Relaxed crystal structures

ZnSnP2 (Pna21), relaxed in r2SCAN:
{"group": "Pna2_1", "cell": {"a": 6.901, "b": 7.973, "c": 6.572}, "sites": [["Zn", "4a", 0.0854, 0.6249, 0], ["Sn", "4a", 0.0835, 0.1251, -0.0005], ["P", "4a", 0.0889, 0.136, 0.3842], ["P", "4a", 0.0761, 0.6141, 0.3627]]}

ZnSnP2 (P-42c), relaxed in r2SCAN:
{"group": "P-42c", "cell": {"a": 5.649, "c": 11.323}, "sites": [["Zn", "2e", 0, 0, 0], ["Zn", "2b", 0.5, 0, 0.25], ["Sn", "2f", 0.5, 0.5, 0], ["Sn", "2d", 0, 0.5, 0.25], ["P", "8n", 0.2494, 0.2277, 0.1249]]}
